Relaxed structures: amorphous Sb26Ge24Si18Te32

A learned potential made each cell by melting and quenching, and DFT then relaxed it at 0 K.

A cell of the glass, with its volume free (24 Ge, 26 Sb, 18 Si and 32 Te atoms), relaxed in r2SCAN+rVV10:
100
Lattice="14.4227 0 0 0 14.4227 0 0 0 14.4227" pbc="T T T"
Sb 9.373 13.258 0.321
Te 4.965 13.775 0.265
Sb 7.762 5.355 0.377
Sb 6.533 2.685 0.475
Sb 3.432 10.107 0.881
Si 9.866 10.762 0.924
Sb 14.136 13.781 0.945
Si 12.197 10.574 0.95
Ge 2.58 4.087 1.148
Te 11.736 1.371 1.375
Ge 5.975 10.357 1.408
Sb 0.431 5.486 1.803
Sb 4.479 5.858 1.818
Sb 13.066 8.306 1.879
Sb 3.496 1.8 2.238
Te 10.934 4.015 2.261
Ge 5.888 12.594 2.411
Si 13.365 11.879 2.532
Sb 7.099 8.321 2.667
Ge 8.124 13.551 2.711
Ge 1.263 0.432 2.925
Ge 9.17 9.929 3.025
Sb 8.107 1.719 3.208
Ge 2.802 9.43 3.379
Ge 13.33 4.013 3.46
Ge 11.051 8.462 3.645
Ge 0.846 10.954 3.745
Si 11.983 0.754 3.829
Sb 2.711 6.77 3.909
Si 11.944 12.87 4.152
Ge 14.112 1.802 4.336
Si 4.362 12.657 4.295
Si 2.014 13.037 4.381
Sb 10.328 6.03 4.473
Sb 9.431 12.125 4.566
Te 6.8 5.311 4.738
Te 3.705 2.665 4.906
Si 6.057 8.862 4.987
Si 4.325 10.431 4.997
Te 10.038 1.53 5.32
Sb 6.401 1.962 5.624
Te 12.774 5.399 5.608
Si 14.213 10.043 5.688
Te 11.709 9.8 5.793
Sb 4.763 6.829 6.006
Ge 5.428 13.948 6.034
Te 0.721 7.893 6.553
Te 8.062 9.062 6.56
Te 12.287 13.033 6.709
Si 1.648 13.541 6.697
Sb 8.626 6.257 6.765
Sb 14.383 1.137 6.995
Te 7.328 12.493 7.099
Te 3.317 10.021 7.304
Ge 0.148 11.709 7.347
Ge 3.76 13.867 7.847
Te 1.674 4.841 7.868
Te 11.346 3.193 8.204
Si 1.606 2.463 8.627
Te 5.472 3.204 8.627
Te 11.323 7.291 8.695
Si 13.765 7.998 8.754
Sb 5.107 11.653 8.832
Si 3.713 1.484 9.128
Sb 9.939 0.993 9.288
Te 14.319 10.344 9.639
Te 10.322 11.423 9.682
Ge 0.109 5.836 9.757
Te 6.857 9.142 9.779
Te 13.671 14.327 10.016
Te 3.719 6.745 10.221
Si 0.098 2.262 10.423
Sb 12.619 4.117 10.573
Ge 9.929 8.914 10.571
Sb 7.7 2.377 10.678
Te 8.289 5.407 10.709
Te 6.749 13.888 10.949
Te 3.558 11.047 11.312
Sb 3.992 0.491 11.564
Sb 11.428 0.526 11.719
Ge 1.719 5.916 11.684
Si 5.553 9.6 11.849
Te 12.518 8.66 12.095
Ge 10.639 12.351 12.112
Si 4.857 7.446 12.332
Sb 5.069 3.202 12.41
Ge 6.452 5.661 12.543
Te 1.206 1.773 12.674
Ge 9.77 4.668 13.022
Ge 2.57 3.982 13.096
Ge 12.743 11.172 13.093
Te 0.863 12.08 13.342
Te 9.033 2.024 13.374
Te 1.244 7.848 13.375
Ge 7.081 12.88 13.39
Te 8.97 9.249 13.479
Si 6.791 10.52 13.575
Te 13.446 4.667 13.89
Sb 11.622 6.821 14.228
Ge 3.633 7.622 14.401

A cell of the glass, with its volume free (24 Ge, 26 Sb, 18 Si and 32 Te atoms), relaxed in r2SCAN+rVV10:
100
Lattice="14.5713 0 0 0 14.5713 0 0 0 14.5713" pbc="T T T"
Sb 11.26 13.581 0.014
Te 0.814 9.007 0.206
Ge 13.627 0.054 0.566
Sb 6.651 3.519 0.627
Ge 0.419 12.749 1.125
Ge 10.04 1.163 1.209
Si 13.229 9.852 1.307
Te 5.813 0.399 1.745
Ge 11.78 2.731 1.738
Te 1.239 3.097 1.937
Sb 2.73 13.522 1.889
Te 13.534 5.946 2.133
Te 9.777 8.219 2.095
Te 8.474 11.513 2.255
Si 12.266 8.15 2.602
Sb 10.572 4.995 2.654
Sb 3.925 10.951 2.689
Sb 13.754 1.362 2.869
Te 13.666 11.612 3.054
Si 7.533 13.669 3.127
Te 7.661 4.336 3.291
Si 9.269 0.584 3.399
Sb 1.707 9.157 3.531
Te 2.916 6.623 3.579
Sb 4.285 2.039 3.865
Te 5.947 8.83 4.298
Si 2.966 14.406 4.3
Ge 8.6 8.738 4.497
Ge 8.182 2.222 4.748
Sb 9.781 11.145 4.785
Ge 4.317 12.504 4.839
Te 11.128 14.302 4.923
Te 12.566 7.985 5.145
Si 6.483 13.386 5.144
Si 10.902 5.992 5.161
Ge 4.855 6.47 5.434
Ge 6.117 1.141 5.581
Te 0.845 14.315 5.639
Sb 13.276 2.874 6.056
Te 8.732 6.756 6.187
Te 2.955 3.582 6.298
Sb 2.025 9.561 6.417
Si 11.23 4.298 6.733
Si 9.306 2.901 6.755
Si 3.929 11.256 6.816
Sb 7.941 12.095 6.847
Sb 0.504 4.926 6.928
Sb 6.111 9.82 7.245
Sb 10.249 0.575 7.617
Te 3.373 7.403 7.556
Sb 13.06 12.305 7.866
Ge 1.776 0.152 8.051
Sb 5.936 1.306 8.242
Te 7.351 3.801 8.159
Ge 12.68 1.596 8.308
Si 3.345 2.033 8.271
Ge 0.225 10.291 8.298
Te 13.55 8.034 8.735
Te 10.085 9.71 8.882
Te 3.392 12.702 8.927
Te 11.212 5.166 9.145
Si 14.156 14.401 9.102
Sb 0.443 4.614 9.897
Te 4.402 5.19 9.928
Si 12.686 3.275 10.043
Te 6.195 11.132 10.005
Ge 11.578 11.56 9.992
Ge 1.698 10.906 10.163
Ge 2.695 3.176 10.293
Sb 9.728 13.432 10.563
Te 8.126 7.337 10.686
Si 8.299 9.859 10.673
Te 2.778 8.721 11.207
Ge 14.02 14.286 11.519
Te 8.937 2.91 11.637
Sb 13.976 8.194 11.606
Te 5.498 1.013 11.767
Si 12.861 10.593 11.844
Ge 0.257 11.975 11.914
Sb 2.995 14.26 12.037
Ge 11.604 0.01 12.109
Ge 11.483 2.523 12.083
Ge 4.714 10.205 12.149
Ge 4.833 5.107 12.523
Te 8.741 11.539 12.556
Ge 3.725 2.806 12.664
Ge 6.744 6.687 12.8
Te 11.759 6.892 12.885
Sb 1.091 4.952 13.049
Sb 0.199 1.698 13.366
Sb 3.9 12.198 13.783
Sb 8.083 1.359 13.905
Te 3.165 6.613 13.896
Si 1.357 11.396 13.949
Te 6.135 8.927 13.969
Sb 11.467 10.473 14.038
Si 12.637 3.246 14.103
Si 13.393 5.447 14.164
Te 8.387 5.646 14.477
Ge 2.654 1.308 14.56

A cell of the glass, with its volume free (24 Ge, 26 Sb, 18 Si and 32 Te atoms), relaxed in r2SCAN+rVV10:
100
Lattice="14.4998 0 0 0 14.4998 0 0 0 14.4998" pbc="T T T"
Sb 0.011 7.927 0.044
Sb 10.864 12.75 0.204
Te 4.458 6.609 0.388
Ge 11.768 6.696 0.56
Te 14.424 0.639 0.848
Sb 8.754 5.634 0.804
Ge 2.463 0.398 1.004
Te 3.277 11.045 1.025
Sb 5.728 2.467 1.253
Si 9.479 3.181 1.257
Si 6.244 5.064 1.291
Te 11.995 3.459 1.419
Sb 6.991 8.997 1.464
Sb 2.952 2.936 1.631
Sb 7.58 13.12 1.571
Sb 11.227 10.509 2.024
Te 0.057 9.939 2.051
Si 3.276 13.137 2.458
Ge 11.44 14.166 2.561
Ge 5.097 10.296 2.922
Sb 8.546 10.76 3.02
Ge 5.507 12.782 3.218
Ge 9.098 14.404 3.337
Si 12.118 1.856 3.4
Ge 8.729 2.292 3.37
Te 0.251 5.898 3.386
Si 6.195 5.089 3.631
Si 6.454 2.783 3.779
Si 13.929 8.207 3.807
Te 0.002 1.905 4.116
Te 12.234 12.242 4.111
Te 1.697 12.579 4.318
Te 11.485 8.201 4.466
Te 4.073 6.03 4.602
Te 8.131 6.305 4.687
Te 10.565 2.85 5.134
Sb 6.196 9.77 5.443
Si 6.057 13.654 5.398
Si 5.683 1.473 5.557
Te 3.236 2.016 5.689
Sb 8.585 13.308 5.783
Te 0.606 8.936 5.902
Ge 6.004 7.202 5.979
Ge 0.992 6.184 6.078
Ge 2.444 14.072 6.348
Te 12.894 5.476 6.717
Sb 9.09 10.316 6.739
Te 14.011 2.204 6.872
Ge 12.428 8.278 7.019
Te 3.92 10.439 7.009
Ge 4.507 12.979 7.114
Sb 14.445 13.93 7.351
Te 6.931 2.345 7.644
Te 11.735 11.37 7.59
Te 9.548 7.564 7.74
Si 8.446 0.309 7.933
Sb 10.933 0.967 8.599
Sb 6.192 6.841 8.629
Te 3.994 4.998 8.78
Te 1.864 7.787 8.966
Ge 7.801 10.873 9.014
Te 10.349 3.651 9.32
Ge 12.67 4.978 9.285
Ge 5.544 9.597 9.299
Ge 1.692 11.438 9.252
Ge 5.049 13.599 9.44
Si 7.459 13.25 9.468
Sb 3.711 1.477 9.712
Te 0.41 3.733 9.932
Si 11.667 10.764 10.033
Ge 0.304 13.421 9.992
Si 0.853 9.516 10.507
Sb 9.549 7.546 10.621
Si 9.459 10.189 10.674
Si 12.126 6.886 10.751
Si 13.082 9.043 10.805
Te 3.948 11.574 10.778
Si 10.791 14.36 10.979
Sb 2.515 6.088 11.104
Ge 12.617 12.749 11.064
Sb 6.47 4.494 11.172
Ge 1.711 0.515 11.326
Ge 8.607 13.505 11.553
Te 6.505 8.626 11.897
Sb 4.996 2.228 12.213
Ge 4.991 6.464 12.28
Sb 0.291 2.388 12.645
Sb 8.95 4.655 12.578
Te 2.023 9.025 12.74
Te 12.527 5.421 12.815
Ge 9.077 11.356 12.771
Te 11.408 1.365 12.889
Ge 12.82 9.542 13.149
Te 3.221 13.839 13.208
Sb 7.252 0.453 13.319
Sb 2.731 3.738 13.371
Si 9.131 2.253 13.606
Sb 13.438 12.161 13.56
Sb 6.604 10.835 13.754
Te 10.409 8.674 13.853

A cell of the glass, with its volume free (24 Ge, 26 Sb, 18 Si and 32 Te atoms), relaxed in r2SCAN+rVV10:
100
Lattice="14.4378 0 0 0 14.4378 0 0 0 14.4378" pbc="T T T"
Te 7.802 4.051 0.089
Te 13.45 8.899 0.178
Sb 10.754 12.85 0.29
Ge 0.875 2.618 0.425
Si 13.517 6.345 0.412
Ge 8.078 10.262 0.361
Sb 9.027 6.556 0.628
Ge 6.809 8.111 0.566
Sb 3.185 9.757 0.885
Ge 13.07 1.911 1.124
Sb 7.819 0.195 1.431
Te 4.344 2.711 1.429
Si 6.858 12.13 1.4
Te 13.56 12.204 1.374
Te 10.178 9.521 1.804
Si 1.664 11.527 2.132
Ge 9.117 2.923 2.234
Si 2.03 3.545 2.32
Ge 11.586 3.502 2.334
Ge 2.429 13.794 2.278
Sb 1.974 6.176 2.517
Si 13.395 0.041 2.551
Ge 9.893 13.552 2.713
Te 12.811 5.812 2.793
Sb 5.294 8.706 2.755
Te 4.737 5.916 2.861
Sb 6.081 1.418 3.491
Ge 9.47 11.267 3.61
Te 7.88 4.875 3.747
Si 0.847 0.18 3.846
Sb 6.782 11.327 3.924
Sb 4.4 13.594 3.925
Si 11.636 0.142 4.058
Te 13.645 9.212 4.11
Si 1.122 10.878 4.312
Te 1.262 2.612 4.537
Te 11.609 2.555 4.84
Sb 7.717 13.771 5.294
Te 10.55 6.85 5.383
Sb 3.206 9.625 5.358
Si 0.434 12.87 5.425
Te 7.002 8.384 5.719
Sb 10.986 10.744 5.735
Sb 1.968 7.129 6.205
Sb 12.366 13.246 6.192
Ge 7.663 4.479 6.344
Te 3.463 0.36 6.501
Si 14.12 8.342 6.465
Te 5.074 4.163 6.65
Sb 8.765 2.056 6.951
Ge 8.971 11.974 6.97
Ge 8.584 6.745 7.215
Ge 12.375 6.803 7.222
Si 1.923 12.808 7.248
Ge 5.821 13.822 7.155
Si 7.313 10.248 7.433
Te 14.08 4.752 7.626
Si 3.315 10.946 7.597
Te 14.219 10.414 7.94
Si 5.509 11.605 8.087
Si 6.771 1.169 8.449
Te 14.292 1.277 8.355
Si 5.434 3.048 8.903
Te 10.492 3.047 8.976
Ge 8.304 8.693 9
Sb 2.329 7.059 9.058
Te 9.921 13.209 9.102
Ge 10.846 6.183 9.166
Te 5.069 7.606 9.204
Te 10.855 9.212 9.207
Ge 2.029 9.709 9.21
Ge 1.078 13.648 9.342
Sb 2.89 2.783 9.608
Si 13.12 5.438 9.896
Ge 7.634 14.081 10.066
Te 6.833 4.666 10.324
Te 3.263 0.139 10.488
Te 5.965 12.051 10.545
Sb 12.864 1.484 10.817
Te 13.804 7.724 10.851
Sb 13.982 12.131 11.036
Ge 7.557 8.742 11.397
Sb 9.004 3.285 11.521
Ge 5.03 8.922 11.588
Ge 13.732 3.929 11.654
Sb 2.051 10.67 11.754
Te 3.605 3.989 12.045
Sb 11.262 9.12 12.072
Sb 9.371 6.892 12.179
Te 8.826 10.947 12.347
Te 7.947 0.742 12.362
Sb 14.287 14.359 12.801
Si 1.301 4.141 13.027
Ge 1.01 8.353 12.956
Te 11.99 4.867 13.424
Te 5.085 6.94 13.419
Sb 11.587 0.87 13.636
Ge 1.447 6.198 14.25
Te 4.891 11.795 14.256
Sb 2.688 0.698 14.422

A cell of the glass, with its volume free (24 Ge, 26 Sb, 18 Si and 32 Te atoms), relaxed in r2SCAN+rVV10:
100
Lattice="14.4183 0 0 0 14.4183 0 0 0 14.4183" pbc="T T T"
Sb 5.289 2.555 0.249
Te 10.243 4.476 0.299
Ge 13.125 6.594 0.429
Sb 0.807 8.191 0.747
Ge 3.374 12.969 0.834
Si 13.736 4.306 0.862
Ge 3.608 4.588 0.904
Si 8.265 9.731 0.866
Si 9.91 11.408 1.066
Te 11.916 14.363 1.051
Si 1.467 1.519 1.48
Ge 7.77 5.121 1.458
Te 6.943 13.715 1.521
Ge 11.195 7.691 1.641
Ge 3.751 0.844 1.668
Ge 1.475 3.862 1.889
Sb 5.282 11.507 2.044
Te 1.158 12.138 1.988
Sb 11.931 10.224 2.176
Sb 11.864 3.05 2.268
Te 4.853 6.168 2.598
Si 8.915 12.707 2.72
Sb 14.244 0.064 2.975
Te 7.68 2.864 2.976
Ge 9.358 6.574 2.996
Ge 3.22 8.239 3.158
Te 7.714 8.767 3.209
Te 10.084 0.006 4.139
Ge 4.232 1.107 4.11
Sb 13.118 7.247 4.231
Ge 1.897 4.187 4.285
Ge 8.312 11.125 4.482
Ge 12.277 12.874 4.668
Sb 12.203 4.625 4.828
Sb 1.462 6.771 4.82
Ge 4.118 3.365 5.177
Si 8.152 3.897 5.221
Te 1.984 0.222 5.286
Ge 9.784 5.657 5.262
Te 0.241 10.667 5.408
Te 6.299 0.255 5.476
Te 4.617 8.703 5.463
Sb 0.241 2.633 5.696
Sb 3.47 11.244 5.659
Ge 6.179 12.03 5.663
Sb 10.73 10.811 5.77
Sb 5.973 5.175 5.959
Sb 12.763 8.812 6.721
Te 7.903 8.452 6.943
Te 12.625 14.251 6.948
Te 9.133 2.35 7.006
Ge 3.73 2.732 7.585
Sb 2.348 6.262 7.595
Si 1.563 3.749 7.694
Ge 9.021 6.063 7.675
Sb 0.177 12.353 7.824
Te 6.911 11.937 8.195
Ge 5.655 4.109 8.37
Sb 3.791 0.22 8.462
Te 3.094 11.121 8.452
Sb 10.182 11.707 8.495
Sb 5.633 9.339 8.761
Te 11.023 7.411 8.922
Si 9.295 9.27 8.925
Ge 7.772 3.05 9.157
Te 0.542 7.773 9.187
Te 12.258 3.546 9.342
Te 12.818 10.813 9.524
Ge 0.384 2.941 9.562
Sb 1.22 0.365 9.864
Sb 4.615 5.928 10.035
Sb 7.986 0.604 10.218
Ge 5.337 0.692 10.614
Te 8.959 4.818 10.7
Te 7.674 9.015 10.834
Te 12.197 0.222 11.066
Si 0.444 6.495 11.377
Si 0.963 4.221 11.452
Si 3.277 4.236 11.579
Si 12.184 2.651 11.714
Sb 1.434 11.288 11.76
Te 3.375 9.272 11.933
Te 5.468 12.843 11.97
Si 4.269 2.197 12.218
Ge 2.384 0.731 12.252
Te 12.471 6.532 12.263
Sb 11.338 9.682 12.321
Ge 9.943 3.119 12.463
Te 5.962 6.177 12.6
Si 3.101 12.935 12.848
Te 8.339 1.178 12.94
Si 1.956 7.467 12.953
Te 9.943 12.068 13.044
Si 14.003 3.268 13.143
Si 3.566 5.771 13.292
Sb 13.535 13.609 13.327
Si 0.639 1.272 13.719
Te 9.493 7.946 13.937
Sb 13.624 10.428 14.123
Te 5.973 9.902 14.246

A cell of the glass, with its volume free (24 Ge, 26 Sb, 18 Si and 32 Te atoms), relaxed in r2SCAN+rVV10:
100
Lattice="14.3888 0 0 0 14.3888 0 0 0 14.3888" pbc="T T T"
Sb 12.427 10.032 0.037
Te 13.82 2.562 0.093
Sb 8.058 9.158 0.228
Sb 4.03 2.754 0.274
Si 0.293 8.793 0.499
Si 2.057 10.369 0.455
Te 9.607 12.478 0.514
Si 13.502 12.372 0.671
Sb 5.746 13.21 0.738
Te 6.865 2.529 1.076
Sb 3.087 0.207 1.421
Te 10.023 5.153 1.43
Sb 5.549 8.67 1.496
Te 1.312 5.629 1.724
Ge 9.407 7.732 2.067
Ge 3.596 4.509 2.346
Ge 11.411 9.166 2.358
Si 6.583 0.475 2.618
Te 11.663 0.945 2.654
Si 0.602 7.902 2.669
Sb 2.722 11.327 2.849
Sb 5.642 11.153 2.926
Ge 10.064 13.256 2.967
Ge 8.238 3.978 3.073
Ge 4.907 6.514 3.065
Te 13.907 12.164 3.148
Sb 12.269 5.061 3.472
Ge 4.465 0.925 3.602
Te 1.033 2.051 3.565
Ge 12.851 7.684 3.724
Si 8.304 0.044 4.11
Si 1.959 9.181 4.136
Si 3.317 2.93 4.152
Ge 6.946 5.785 4.156
Sb 11.168 11.113 4.173
Ge 8.808 7.373 4.418
Te 8.393 9.891 4.849
Sb 9.424 2.332 4.852
Ge 3.503 7.515 4.871
Ge 10.171 5.334 5.132
Ge 0.964 14.264 5.265
Te 3.696 13.769 5.618
Te 0.101 4.675 5.798
Te 7.338 13.081 5.977
Si 13.181 8.275 6.105
Ge 3.878 3.961 6.217
Si 6.148 4.759 6.16
Si 2.375 5.82 6.217
Sb 12.2 1.269 6.375
Ge 0.94 9.385 6.391
Sb 4.913 8.784 6.757
Sb 8.037 3.264 7.18
Te 0.232 11.796 7.189
Si 13.169 6.268 7.26
Si 11.059 5.304 7.39
Te 10.828 13.423 7.38
Si 6.157 6.59 7.613
Te 11.429 9.397 7.59
Te 0.591 1.297 7.659
Ge 4.646 0.684 7.821
Te 8.323 7.88 7.903
Si 2.628 8.742 8.119
Sb 7.279 0.663 8.15
Si 12.362 11.613 8.43
Sb 3.2 2.799 8.535
Te 11.54 3.077 8.544
Sb 2.414 6.278 8.771
Si 9.89 6.306 9.179
Te 4.074 12.968 9.303
Ge 14.227 6.278 9.375
Ge 6.021 5.752 9.839
Sb 1.173 13.756 9.791
Te 8.352 4.622 10.33
Ge 10.199 0.895 10.391
Te 2.544 9.865 10.363
Sb 14.107 3.837 10.507
Sb 13.644 8.545 10.609
Si 11.234 7.425 10.864
Sb 4.445 3.893 10.974
Te 6.221 8.251 10.97
Te 12.76 0.102 11.068
Te 6.3 1.705 11.063
Sb 11.757 11.662 11.134
Te 9.039 12.85 11.187
Te 9.701 9.378 11.317
Te 2.135 1.29 11.623
Ge 4.426 14.186 11.825
Sb 3.731 7.435 12.138
Ge 12.346 3.703 12.621
Te 1.344 5.059 12.566
Te 9.925 2.419 12.739
Te 5.719 11.054 12.768
Sb 7.954 6.912 12.854
Ge 14.263 7.274 12.959
Sb 11.752 6.307 13.231
Te 1.202 12.344 13.537
Ge 8.248 14.341 13.485
Te 5.596 5.618 13.758
Ge 4.031 9.466 13.854
Sb 12.132 0.211 14.342
